Relaxed crystal structures

CoBO3 (R-3c), relaxed in r2SCANh:
{"group": "R-3c", "cell": {"a": 4.437, "c": 13.601}, "sites": [["Co", "6b", 0, 0, 0], ["B", "6a", 0, 0, 0.25], ["O", "18e", 0.3089, 0, 0.25]]}

BeCO3 (R-3c), relaxed in r2SCAN:
{"group": "R-3c", "cell": {"a": 4.288, "c": 13.45}, "sites": [["Be", "6b", 0, 0, 0], ["C", "6a", 0, 0, 0.25], ["O", "18e", 0.2991, 0, 0.25]]}

BeCO3 (P4122), relaxed in r2SCAN:
{"group": "P4_122", "cell": {"a": 4.297, "c": 10.953}, "sites": [["Be", "4c", 0.1015, 0.1015, 0.375], ["C", "4a", 0, 0.3998, 0], ["O", "4a", 0, 0.0925, 0], ["O", "8d", 0.0499, 0.4656, 0.3996]]}
